Relaxed structures from a DFT study of SiMe3Cl adsorbed on bare cubic TaN(100), distorted

They can include metastable forms and reference structures, such as a clean host or a free molecule. Learned potentials proposed many of the starting structures, and made any amorphous part.

A slab (C3ClH9N48SiTa48), relaxed in r2SCAN+rVV10 with the first 32 atoms held:
110
Lattice="12.4087 0 0 0 12.4087 0 0 0 26" pbc="T T F"
N 0 0 5
N 3.102 0 5
N 6.204 0 5
N 9.306 0 5
Ta 1.551 1.551 5
Ta 4.653 1.551 5
Ta 7.755 1.551 5
Ta 10.858 1.551 5
N 0 3.102 5
N 3.102 3.102 5
N 6.204 3.102 5
N 9.306 3.102 5
Ta 1.551 4.653 5
Ta 4.653 4.653 5
Ta 7.755 4.653 5
Ta 10.858 4.653 5
N 0 6.204 5
N 3.102 6.204 5
N 6.204 6.204 5
N 9.306 6.204 5
Ta 1.551 7.755 5
Ta 4.653 7.755 5
Ta 7.755 7.755 5
Ta 10.858 7.755 5
N 0 9.306 5
N 3.102 9.306 5
N 6.204 9.306 5
N 9.306 9.306 5
Ta 1.551 10.858 5
Ta 4.653 10.858 5
Ta 7.755 10.858 5
Ta 10.858 10.858 5
N 4.596 1.369 7.103
N 10.844 1.377 7.143
N 1.605 1.739 7.103
N 7.765 1.717 7.149
Ta 9.45 3.102 7.114
N 1.597 4.471 7.097
N 7.762 4.476 7.135
N 10.851 4.822 7.145
N 4.646 4.856 7.084
Ta 9.167 6.2 7.12
N 4.636 7.55 7.089
N 10.848 7.583 7.145
N 1.604 7.931 7.102
N 7.767 7.927 7.128
Ta 9.45 9.305 7.115
N 1.604 10.664 7.104
N 4.598 11.039 7.104
N 10.849 11.026 7.144
Ta 9.159 12.401 7.112
Ta 3.322 3.123 7.161
Ta 6.052 3.103 7.216
Ta 12.324 3.098 7.225
Ta 0.155 6.203 7.189
Ta 2.902 6.198 7.174
Ta 3.319 9.289 7.158
Ta 6.058 9.304 7.207
Ta 12.326 9.305 7.226
N 7.762 10.682 7.15
Ta 0.145 12.407 7.188
Ta 2.88 12.406 7.159
Ta 6.286 12.405 7.229
Ta 6.318 6.197 7.26
Ta 7.629 1.426 9.247
Ta 4.778 1.456 9.222
Ta 1.429 1.633 9.223
Ta 10.987 1.666 9.243
Ta 10.988 4.533 9.243
Ta 1.418 4.557 9.216
Ta 7.656 4.759 9.234
Ta 4.758 7.734 9.202
Ta 7.666 7.656 9.229
Ta 1.418 7.849 9.219
Ta 10.988 7.871 9.243
Ta 10.986 10.739 9.244
Ta 1.433 10.774 9.224
Ta 4.777 10.937 9.225
Ta 7.63 10.972 9.248
Ta 4.74 4.678 9.252
N 9.3 12.406 9.347
N 3.123 3.08 9.356
N 9.321 3.096 9.35
N 3.063 6.209 9.35
N 9.312 6.201 9.358
N 3.137 9.315 9.381
N 9.319 9.309 9.355
N 3.068 12.406 9.357
N 6.259 3.085 9.538
N 12.382 6.204 9.535
N 12.377 12.405 9.542
N 6.25 9.311 9.563
N 6.188 6.223 9.768
N 0.02 3.097 9.945
N 0.021 9.308 9.941
N 6.183 12.404 9.94
H 3.777 7.959 11.578
H 1.55 6.021 11.864
Cl 4.599 4.394 11.964
H 5.422 7.518 12.141
C 4.371 7.598 12.429
C 1.873 5.819 12.89
Si 3.709 5.983 13.07
H 1.529 4.819 13.164
H 4.294 8.371 13.199
H 1.367 6.542 13.537
C 4.285 5.651 14.803
H 5.372 5.711 14.875
H 3.976 4.66 15.139
H 3.858 6.389 15.487

A slab (C3ClH9N48SiTa48), relaxed in r2SCAN+rVV10 with the first 32 atoms held:
110
Lattice="12.4087 0 0 0 12.4087 0 0 0 26" pbc="T T F"
N 0 0 5
N 3.102 0 5
N 6.204 0 5
N 9.306 0 5
Ta 1.551 1.551 5
Ta 4.653 1.551 5
Ta 7.755 1.551 5
Ta 10.858 1.551 5
N 0 3.102 5
N 3.102 3.102 5
N 6.204 3.102 5
N 9.306 3.102 5
Ta 1.551 4.653 5
Ta 4.653 4.653 5
Ta 7.755 4.653 5
Ta 10.858 4.653 5
N 0 6.204 5
N 3.102 6.204 5
N 6.204 6.204 5
N 9.306 6.204 5
Ta 1.551 7.755 5
Ta 4.653 7.755 5
Ta 7.755 7.755 5
Ta 10.858 7.755 5
N 0 9.306 5
N 3.102 9.306 5
N 6.204 9.306 5
N 9.306 9.306 5
Ta 1.551 10.858 5
Ta 4.653 10.858 5
Ta 7.755 10.858 5
Ta 10.858 10.858 5
N 4.586 1.376 7.102
N 10.839 1.38 7.146
N 1.608 1.748 7.107
N 7.772 1.716 7.141
Ta 9.458 3.112 7.113
N 1.587 4.481 7.104
N 7.753 4.472 7.11
N 10.863 4.827 7.14
N 4.671 4.866 7.078
Ta 9.166 6.189 7.13
N 4.65 7.55 7.104
N 10.843 7.586 7.143
N 1.609 7.93 7.109
N 7.789 7.935 7.129
Ta 3.313 9.288 7.145
Ta 9.468 9.319 7.113
N 1.602 10.669 7.104
N 7.764 10.681 7.149
N 4.596 11.037 7.107
N 10.859 11.038 7.142
Ta 9.156 12.396 7.116
Ta 0.143 0.006 7.191
Ta 2.88 0.004 7.156
Ta 3.308 3.138 7.168
Ta 6.058 3.1 7.222
Ta 12.325 3.101 7.228
Ta 0.154 6.212 7.192
Ta 2.914 6.199 7.164
Ta 6.073 9.305 7.209
Ta 12.33 9.306 7.225
Ta 6.282 12.404 7.223
Ta 6.353 6.204 7.273
Ta 4.775 1.443 9.221
Ta 7.629 1.417 9.243
Ta 1.441 1.634 9.225
Ta 10.991 1.664 9.244
Ta 10.996 4.538 9.24
Ta 1.428 4.572 9.222
Ta 4.711 4.615 9.197
Ta 7.667 7.682 9.213
Ta 1.428 7.837 9.225
Ta 4.734 7.804 9.202
Ta 10.989 7.873 9.242
Ta 10.991 10.746 9.243
Ta 1.444 10.773 9.224
Ta 4.777 10.921 9.228
Ta 7.635 10.96 9.248
N 9.326 3.097 9.337
Ta 7.672 4.759 9.255
N 3.069 6.212 9.346
N 9.329 6.222 9.34
N 9.303 12.406 9.348
N 3.13 3.074 9.408
N 3.139 9.325 9.403
N 9.322 9.315 9.355
N 3.072 12.402 9.357
N 12.385 0 9.546
N 6.249 3.07 9.527
N 12.388 6.207 9.542
N 6.109 6.233 9.65
N 6.25 9.313 9.614
N 0.024 3.1 9.931
N 0.023 9.312 9.935
N 6.185 12.399 9.942
H 4.296 5.378 11.536
H 5 3.704 11.589
Cl 7.966 4.68 11.952
C 4.733 4.596 12.172
H 6.213 7.566 12.274
H 3.945 4.286 12.864
Si 6.236 5.233 13.072
C 6.269 7.075 13.249
H 7.179 7.41 13.75
H 5.411 7.407 13.841
H 6.489 3.264 14.537
C 6.477 4.346 14.683
H 7.415 4.636 15.16
H 5.66 4.587 15.368

A slab (C3ClH9N48SiTa48), relaxed in r2SCAN+rVV10 with the first 32 atoms held:
110
Lattice="12.4087 0 0 0 12.4087 0 0 0 26" pbc="T T F"
N 0 0 5
N 3.102 0 5
N 6.204 0 5
N 9.306 0 5
Ta 1.551 1.551 5
Ta 4.653 1.551 5
Ta 7.755 1.551 5
Ta 10.858 1.551 5
N 0 3.102 5
N 3.102 3.102 5
N 6.204 3.102 5
N 9.306 3.102 5
Ta 1.551 4.653 5
Ta 4.653 4.653 5
Ta 7.755 4.653 5
Ta 10.858 4.653 5
N 0 6.204 5
N 3.102 6.204 5
N 6.204 6.204 5
N 9.306 6.204 5
Ta 1.551 7.755 5
Ta 4.653 7.755 5
Ta 7.755 7.755 5
Ta 10.858 7.755 5
N 0 9.306 5
N 3.102 9.306 5
N 6.204 9.306 5
N 9.306 9.306 5
Ta 1.551 10.858 5
Ta 4.653 10.858 5
Ta 7.755 10.858 5
Ta 10.858 10.858 5
N 4.585 1.37 7.102
N 10.841 1.376 7.144
N 1.604 1.743 7.105
N 7.771 1.714 7.14
Ta 9.459 3.104 7.113
N 1.591 4.476 7.101
N 7.756 4.467 7.113
N 10.857 4.824 7.145
N 4.665 4.858 7.081
Ta 9.168 6.192 7.129
N 4.648 7.546 7.102
N 10.845 7.581 7.145
N 1.606 7.928 7.111
N 7.78 7.931 7.127
Ta 9.463 9.31 7.114
N 1.602 10.663 7.105
N 7.764 10.679 7.15
N 4.593 11.034 7.107
N 10.854 11.031 7.141
Ta 9.156 12.395 7.113
Ta 0.143 0 7.19
Ta 2.877 -0.001 7.156
Ta 3.314 3.132 7.165
Ta 6.053 3.094 7.226
Ta 12.324 3.1 7.228
Ta 0.154 6.207 7.191
Ta 2.912 6.196 7.165
Ta 3.313 9.283 7.151
Ta 6.068 9.303 7.209
Ta 12.329 9.303 7.226
Ta 6.28 12.401 7.221
Ta 6.337 6.199 7.266
Ta 7.628 1.416 9.239
Ta 4.773 1.453 9.217
Ta 1.438 1.631 9.223
Ta 10.989 1.663 9.243
Ta 10.994 4.537 9.243
Ta 1.424 4.573 9.22
Ta 4.728 4.625 9.243
Ta 7.673 4.76 9.211
Ta 7.669 7.686 9.216
Ta 1.428 7.836 9.227
Ta 4.737 7.792 9.205
Ta 10.99 7.87 9.245
Ta 10.987 10.742 9.242
Ta 1.441 10.771 9.225
Ta 4.778 10.928 9.228
Ta 7.631 10.962 9.247
N 9.323 3.099 9.348
N 3.068 6.211 9.335
N 9.301 12.403 9.346
N 3.122 3.069 9.377
N 9.318 6.213 9.36
N 3.138 9.324 9.401
N 9.319 9.311 9.358
N 3.07 12.402 9.356
N 6.265 3.072 9.547
N 12.386 6.206 9.544
N 12.38 12.405 9.544
N 6.248 9.314 9.601
N 6.139 6.237 9.656
N 0.023 3.098 9.93
N 0.022 9.31 9.936
N 6.186 12.403 9.95
H 8.012 3.856 11.546
H 7.492 5.57 11.8
Cl 4.421 4.608 11.943
H 6.106 1.668 12.303
C 7.654 4.596 12.275
H 8.464 4.727 12.999
Si 6.101 4.004 13.113
C 6.009 2.164 13.273
H 5.064 1.853 13.723
H 6.824 1.806 13.91
H 5.853 5.969 14.584
C 5.827 4.886 14.721
H 4.863 4.621 15.16
H 6.61 4.616 15.434

A slab (C3ClH9N48SiTa48), relaxed in r2SCAN+rVV10 with the first 32 atoms held:
110
Lattice="12.4087 0 0 0 12.4087 0 0 0 26" pbc="T T F"
N 0 0 5
N 3.102 0 5
N 6.204 0 5
N 9.306 0 5
Ta 1.551 1.551 5
Ta 4.653 1.551 5
Ta 7.755 1.551 5
Ta 10.858 1.551 5
N 0 3.102 5
N 3.102 3.102 5
N 6.204 3.102 5
N 9.306 3.102 5
Ta 1.551 4.653 5
Ta 4.653 4.653 5
Ta 7.755 4.653 5
Ta 10.858 4.653 5
N 0 6.204 5
N 3.102 6.204 5
N 6.204 6.204 5
N 9.306 6.204 5
Ta 1.551 7.755 5
Ta 4.653 7.755 5
Ta 7.755 7.755 5
Ta 10.858 7.755 5
N 0 9.306 5
N 3.102 9.306 5
N 6.204 9.306 5
N 9.306 9.306 5
Ta 1.551 10.858 5
Ta 4.653 10.858 5
Ta 7.755 10.858 5
Ta 10.858 10.858 5
N 4.585 1.37 7.102
N 10.841 1.376 7.144
N 1.604 1.743 7.105
N 7.771 1.714 7.14
Ta 9.459 3.104 7.113
N 1.591 4.476 7.101
N 7.756 4.466 7.112
N 10.857 4.824 7.145
N 4.665 4.858 7.081
Ta 9.168 6.192 7.129
N 4.649 7.546 7.102
N 10.845 7.581 7.145
N 1.605 7.928 7.111
N 7.78 7.931 7.127
Ta 9.463 9.311 7.114
N 1.602 10.663 7.105
N 7.763 10.679 7.15
N 4.593 11.034 7.107
N 10.854 11.031 7.141
Ta 9.155 12.395 7.113
Ta 0.143 0 7.19
Ta 2.877 -0.001 7.156
Ta 3.314 3.133 7.165
Ta 6.053 3.094 7.226
Ta 12.324 3.1 7.228
Ta 0.154 6.207 7.191
Ta 2.912 6.196 7.165
Ta 3.313 9.283 7.151
Ta 6.068 9.303 7.209
Ta 12.329 9.303 7.226
Ta 6.28 12.402 7.221
Ta 6.337 6.199 7.266
Ta 7.628 1.416 9.24
Ta 4.773 1.453 9.218
Ta 1.438 1.631 9.223
Ta 10.989 1.663 9.243
Ta 10.994 4.537 9.243
Ta 1.424 4.573 9.22
Ta 4.728 4.624 9.244
Ta 7.674 4.76 9.211
Ta 7.669 7.687 9.216
Ta 1.428 7.836 9.227
Ta 4.736 7.794 9.205
Ta 10.99 7.87 9.245
Ta 10.987 10.742 9.242
Ta 1.441 10.77 9.225
Ta 4.778 10.928 9.228
Ta 7.631 10.962 9.247
N 9.323 3.099 9.348
N 3.068 6.211 9.335
N 9.301 12.404 9.346
N 3.122 3.069 9.377
N 9.318 6.214 9.36
N 3.137 9.324 9.402
N 9.319 9.311 9.358
N 3.07 12.402 9.355
N 6.265 3.072 9.546
N 12.385 6.206 9.543
N 12.381 12.404 9.544
N 6.247 9.314 9.602
N 6.138 6.238 9.653
N 0.023 3.098 9.93
N 0.021 9.31 9.936
N 6.186 12.404 9.951
H 7.997 3.871 11.539
H 7.484 5.587 11.796
Cl 4.417 4.607 11.944
H 6.107 1.682 12.33
C 7.648 4.613 12.27
H 8.465 4.741 12.986
Si 6.099 4.024 13.118
C 6.018 2.185 13.296
H 5.081 1.872 13.76
H 6.842 1.837 13.927
H 5.845 6.004 14.568
C 5.825 4.923 14.718
H 4.866 4.657 15.164
H 6.613 4.665 15.431

A slab (C3ClH9N48SiTa48), relaxed in r2SCAN+rVV10 with the first 32 atoms held:
110
Lattice="12.4087 0 0 0 12.4087 0 0 0 26" pbc="T T F"
N 0 0 5
N 3.102 0 5
N 6.204 0 5
N 9.306 0 5
Ta 1.551 1.551 5
Ta 4.653 1.551 5
Ta 7.755 1.551 5
Ta 10.858 1.551 5
N 0 3.102 5
N 3.102 3.102 5
N 6.204 3.102 5
N 9.306 3.102 5
Ta 1.551 4.653 5
Ta 4.653 4.653 5
Ta 7.755 4.653 5
Ta 10.858 4.653 5
N 0 6.204 5
N 3.102 6.204 5
N 6.204 6.204 5
N 9.306 6.204 5
Ta 1.551 7.755 5
Ta 4.653 7.755 5
Ta 7.755 7.755 5
Ta 10.858 7.755 5
N 0 9.306 5
N 3.102 9.306 5
N 6.204 9.306 5
N 9.306 9.306 5
Ta 1.551 10.858 5
Ta 4.653 10.858 5
Ta 7.755 10.858 5
Ta 10.858 10.858 5
Ta 9.172 0.022 7.112
N 4.62 1.354 7.109
N 10.867 1.378 7.141
N 1.586 1.719 7.099
Ta 3.312 3.07 7.143
Ta 9.445 3.085 7.116
N 1.603 4.454 7.096
N 4.59 4.828 7.094
N 10.845 4.814 7.142
Ta 9.157 6.214 7.117
N 4.586 7.586 7.126
N 10.862 7.571 7.138
N 1.595 7.946 7.108
Ta 9.449 9.283 7.099
N 1.582 10.666 7.093
N 7.776 10.696 7.128
N 4.628 11.048 7.095
N 10.842 11.021 7.148
Ta 6.304 0.007 7.238
N 7.756 1.731 7.158
Ta 6.052 3.106 7.206
Ta 12.319 3.1 7.233
N 7.758 4.497 7.157
Ta 0.148 6.196 7.197
Ta 2.88 6.201 7.165
N 7.758 7.907 7.181
Ta 3.31 9.332 7.153
Ta 6.061 9.289 7.197
Ta 12.316 9.303 7.232
Ta 0.151 12.4 7.207
Ta 2.901 12.395 7.163
Ta 6.282 6.221 7.254
Ta 4.77 1.458 9.223
Ta 1.427 1.616 9.217
Ta 10.974 1.665 9.236
Ta 10.977 4.545 9.238
Ta 1.421 4.581 9.217
Ta 4.755 4.713 9.232
Ta 4.809 7.63 9.242
Ta 1.435 7.827 9.222
Ta 10.981 7.871 9.235
Ta 1.443 10.8 9.213
Ta 10.989 10.75 9.24
Ta 4.765 10.933 9.213
Ta 7.635 10.973 9.23
Ta 7.625 1.436 9.253
N 3.123 3.105 9.322
N 9.306 3.113 9.344
Ta 7.627 4.771 9.252
N 9.326 6.182 9.307
N 3.147 9.284 9.34
N 9.324 9.328 9.27
N 3.064 0.004 9.389
N 9.301 0.003 9.354
N 3.061 6.205 9.364
Ta 7.663 7.646 9.428
N 6.219 9.318 9.491
N 12.373 0 9.563
N 6.241 3.084 9.551
N 12.373 6.206 9.552
N 0.026 3.099 9.899
N 0.038 9.316 9.89
N 6.178 12.399 9.908
N 6.139 6.113 10.282
H 4.421 3.648 11.544
H 3.348 5.04 11.838
Cl 8.236 7.993 11.775
Si 5.767 5.835 11.996
C 4.322 4.603 12.075
H 4.159 7.696 12.209
H 7.248 3.944 12.512
H 8.119 5.477 12.76
C 5.053 7.381 12.765
H 5.757 8.21 12.791
C 7.163 4.971 12.884
H 4.288 4.309 13.131
H 4.716 7.173 13.786
H 6.95 4.906 13.956

A slab (C3ClH9N48SiTa48), relaxed in r2SCAN+rVV10 with the first 32 atoms held:
110
Lattice="12.4087 0 0 0 12.4087 0 0 0 26" pbc="T T F"
N 0 0 5
N 3.102 0 5
N 6.204 0 5
N 9.306 0 5
Ta 1.551 1.551 5
Ta 4.653 1.551 5
Ta 7.755 1.551 5
Ta 10.858 1.551 5
N 0 3.102 5
N 3.102 3.102 5
N 6.204 3.102 5
N 9.306 3.102 5
Ta 1.551 4.653 5
Ta 4.653 4.653 5
Ta 7.755 4.653 5
Ta 10.858 4.653 5
N 0 6.204 5
N 3.102 6.204 5
N 6.204 6.204 5
N 9.306 6.204 5
Ta 1.551 7.755 5
Ta 4.653 7.755 5
Ta 7.755 7.755 5
Ta 10.858 7.755 5
N 0 9.306 5
N 3.102 9.306 5
N 6.204 9.306 5
N 9.306 9.306 5
Ta 1.551 10.858 5
Ta 4.653 10.858 5
Ta 7.755 10.858 5
Ta 10.858 10.858 5
Ta 2.933 0.017 7.117
Ta 9.101 0 7.125
N 4.644 1.371 7.13
N 10.806 1.376 7.107
N 1.534 1.728 7.128
N 7.759 1.743 7.122
Ta 3.25 3.1 7.13
N 7.753 4.447 7.103
N 1.552 4.483 7.137
N 4.661 4.804 7.05
N 10.808 4.838 7.11
Ta 2.966 6.195 7.125
Ta 9.101 6.195 7.143
N 4.65 7.582 7.127
N 10.806 7.571 7.112
N 1.561 7.921 7.134
N 7.772 7.952 7.123
Ta 3.261 9.296 7.117
N 1.562 10.689 7.14
N 7.772 10.655 7.112
N 4.628 11.037 7.132
N 10.806 11.036 7.104
Ta 9.5 3.107 7.152
Ta 12.257 3.108 7.197
Ta 0.079 6.204 7.225
Ta 6.329 6.196 7.247
Ta 9.51 9.303 7.152
Ta 12.269 9.305 7.194
Ta 0.075 12.407 7.224
Ta 6.339 12.405 7.235
Ta 6.045 3.103 7.301
Ta 6.058 9.292 7.273
Ta 1.419 1.444 9.225
Ta 7.672 1.532 9.213
Ta 10.965 1.473 9.222
Ta 7.702 4.697 9.2
Ta 10.961 4.73 9.225
Ta 1.409 4.754 9.242
Ta 1.424 7.64 9.236
Ta 7.659 7.741 9.214
Ta 10.967 7.68 9.225
Ta 4.737 10.757 9.221
Ta 7.689 10.9 9.206
Ta 10.969 10.932 9.218
Ta 1.416 10.961 9.237
Ta 4.739 1.635 9.264
N 3.033 3.084 9.308
N 9.339 3.099 9.343
N 3.073 6.19 9.335
N 3.06 9.328 9.297
N 9.342 9.307 9.335
N 9.277 0.002 9.425
Ta 4.703 4.54 9.387
N 9.274 6.216 9.44
Ta 4.732 7.851 9.393
N 3.079 12.399 9.351
N 0.004 3.101 9.549
N 6.155 6.185 9.539
N 0.018 9.303 9.544
N 6.327 3.111 9.616
N 6.322 9.346 9.63
N 6.159 12.395 9.604
N 12.385 0.001 9.908
N 12.379 6.206 9.913
H 3.517 1.615 11.646
H 5.32 1.576 11.621
Cl 4.501 7.939 11.782
Si 4.455 3.969 11.948
C 4.429 2.054 12.071
H 1.963 4.088 12.126
H 2.711 5.613 12.639
H 6.817 4.109 12.722
C 2.804 4.525 12.682
H 5.954 5.62 13.046
H 4.46 1.694 13.106
C 5.866 4.532 13.064
H 2.686 4.215 13.726
H 5.719 4.216 14.102

A slab (C3ClH9N48SiTa48), relaxed in r2SCAN+rVV10 with the first 32 atoms held:
110
Lattice="12.4087 0 0 0 12.4087 0 0 0 26" pbc="T T F"
N 0 0 5
N 3.102 0 5
N 6.204 0 5
N 9.306 0 5
Ta 1.551 1.551 5
Ta 4.653 1.551 5
Ta 7.755 1.551 5
Ta 10.858 1.551 5
N 0 3.102 5
N 3.102 3.102 5
N 6.204 3.102 5
N 9.306 3.102 5
Ta 1.551 4.653 5
Ta 4.653 4.653 5
Ta 7.755 4.653 5
Ta 10.858 4.653 5
N 0 6.204 5
N 3.102 6.204 5
N 6.204 6.204 5
N 9.306 6.204 5
Ta 1.551 7.755 5
Ta 4.653 7.755 5
Ta 7.755 7.755 5
Ta 10.858 7.755 5
N 0 9.306 5
N 3.102 9.306 5
N 6.204 9.306 5
N 9.306 9.306 5
Ta 1.551 10.858 5
Ta 4.653 10.858 5
Ta 7.755 10.858 5
Ta 10.858 10.858 5
N 4.689 4.843 7.039
N 4.583 1.373 7.106
N 10.82 1.382 7.136
N 7.783 1.699 7.13
N 1.59 1.753 7.101
Ta 9.451 3.135 7.116
N 1.559 4.462 7.1
N 7.741 4.474 7.125
N 10.881 4.834 7.127
Ta 9.163 6.174 7.118
N 4.651 7.546 7.099
N 10.841 7.594 7.141
N 1.618 7.918 7.11
N 7.774 7.915 7.131
Ta 3.31 9.291 7.142
Ta 9.451 9.326 7.113
N 1.592 10.671 7.103
N 4.589 11.041 7.11
N 10.868 11.029 7.142
Ta 9.155 12.372 7.116
Ta 0.139 0.011 7.191
Ta 2.872 0.007 7.155
Ta 3.312 3.14 7.172
Ta 6.054 3.106 7.208
Ta 12.312 3.102 7.242
Ta 0.161 6.21 7.212
Ta 2.929 6.167 7.16
Ta 6.058 9.302 7.219
Ta 12.329 9.302 7.231
N 7.745 10.671 7.16
Ta 6.277 12.394 7.221
Ta 6.345 6.162 7.311
Ta 4.776 1.443 9.223
Ta 7.622 1.429 9.232
Ta 1.443 1.607 9.213
Ta 10.967 1.64 9.231
Ta 10.963 4.535 9.232
Ta 1.439 4.604 9.247
Ta 7.674 7.653 9.22
Ta 1.432 7.841 9.222
Ta 4.734 7.817 9.202
Ta 10.989 7.864 9.241
Ta 10.985 10.739 9.24
Ta 1.442 10.773 9.224
Ta 4.772 10.931 9.232
N 9.319 3.073 9.322
N 3.063 6.234 9.32
N 9.351 6.222 9.3
Ta 7.628 10.966 9.258
N 9.298 12.397 9.35
N 3.103 3.042 9.354
Ta 4.677 4.638 9.351
Ta 7.678 4.752 9.389
N 3.135 9.328 9.404
N 9.321 9.304 9.357
N 3.068 12.398 9.361
N 6.227 3.075 9.493
N 12.374 6.215 9.539
N 6.091 6.24 9.607
N 6.256 9.315 9.594
N 12.375 12.398 9.55
N 0.009 3.072 9.845
N 0.022 9.309 9.923
N 6.184 12.399 9.943
H 1.695 5.388 11.489
H 1.791 3.616 11.809
Cl 7.97 4.772 11.77
Si 4.105 4.661 11.932
C 2.196 4.596 12.08
H 4.141 7.135 12.241
H 4.331 2.257 12.547
H 5.686 6.418 12.731
C 4.603 6.285 12.762
H 5.805 3.148 12.943
C 4.715 3.199 12.955
H 1.841 4.79 13.099
H 4.278 6.336 13.806
H 4.385 3.26 13.997

A slab (C3ClH9N48SiTa48), relaxed in rev-vdW-DF2 with the first 32 atoms held:
110
Lattice="12.4534 0 0 0 12.4534 0 0 0 26.0936" pbc="T T F"
N 0 0 5.018
N 3.113 0 5.018
N 6.226 0 5.018
N 9.339 0 5.018
Ta 1.557 1.557 5.018
Ta 4.67 1.557 5.018
Ta 7.783 1.557 5.018
Ta 10.897 1.557 5.018
N 0 3.113 5.018
N 3.113 3.113 5.018
N 6.226 3.113 5.018
N 9.339 3.113 5.018
Ta 1.557 4.67 5.018
Ta 4.67 4.67 5.018
Ta 7.783 4.67 5.018
Ta 10.897 4.67 5.018
N 0 6.226 5.018
N 3.113 6.226 5.018
N 6.226 6.226 5.018
N 9.339 6.226 5.018
Ta 1.557 7.783 5.018
Ta 4.67 7.783 5.018
Ta 7.783 7.783 5.018
Ta 10.897 7.783 5.018
N 0 9.339 5.018
N 3.113 9.339 5.018
N 6.226 9.339 5.018
N 9.339 9.339 5.018
Ta 1.557 10.897 5.018
Ta 4.67 10.897 5.018
Ta 7.783 10.897 5.018
Ta 10.897 10.897 5.018
N 4.637 1.378 7.149
N 1.588 1.736 7.147
N 1.582 4.49 7.138
N 4.661 4.859 7.124
N 4.65 7.595 7.139
N 1.588 7.956 7.148
N 1.584 10.715 7.146
N 4.639 11.077 7.15
Ta 0.131 -0.001 7.23
N 10.884 1.388 7.166
N 7.79 1.72 7.169
Ta 3.301 3.124 7.187
Ta 9.478 3.112 7.161
N 7.786 4.5 7.159
N 10.888 4.835 7.167
Ta 0.134 6.226 7.229
Ta 2.93 6.22 7.19
Ta 9.201 6.224 7.165
N 10.887 7.614 7.166
N 7.793 7.951 7.156
Ta 3.295 9.337 7.179
Ta 6.096 9.339 7.24
Ta 9.479 9.339 7.163
N 7.788 10.728 7.168
N 10.891 11.061 7.166
Ta 9.199 12.447 7.159
Ta 2.921 12.451 7.18
Ta 6.085 3.117 7.252
Ta 12.354 3.109 7.252
Ta 6.338 6.221 7.271
Ta 12.358 9.337 7.255
Ta 6.324 12.451 7.26
Ta 4.759 7.797 9.249
Ta 4.762 1.512 9.263
Ta 7.688 1.462 9.277
Ta 1.463 1.597 9.266
Ta 10.999 1.644 9.279
Ta 1.453 4.621 9.252
Ta 10.997 4.579 9.278
Ta 4.738 4.664 9.298
Ta 7.706 4.755 9.269
Ta 7.708 7.714 9.269
Ta 1.455 7.836 9.264
Ta 10.995 7.873 9.278
Ta 10.996 10.81 9.279
Ta 1.469 10.855 9.266
Ta 4.758 10.912 9.268
Ta 7.69 10.972 9.278
N 3.131 3.095 9.421
N 9.342 3.109 9.412
N 3.075 6.232 9.41
N 9.351 6.227 9.416
N 9.339 9.345 9.423
N 3.079 12.451 9.419
N 9.345 12.45 9.41
N 3.145 9.343 9.45
N 6.279 3.097 9.584
N 12.43 6.229 9.595
N 6.264 9.342 9.633
N 12.429 12.45 9.6
N 6.196 6.244 9.705
N 0.027 3.11 9.835
N 0.027 9.344 9.831
N 6.192 12.443 9.797
H 3.735 7.793 11.871
Cl 4.74 4.372 12.014
H 1.514 5.79 11.971
C 4.178 7.468 12.828
H 5.272 7.552 12.759
H 1.578 4.359 13.04
C 1.828 5.428 12.964
Si 3.64 5.737 13.26
H 3.827 8.174 13.6
H 1.228 5.973 13.712
C 4.178 5.235 14.975
H 5.261 5.364 15.106
H 3.928 4.184 15.178
H 3.665 5.859 15.724
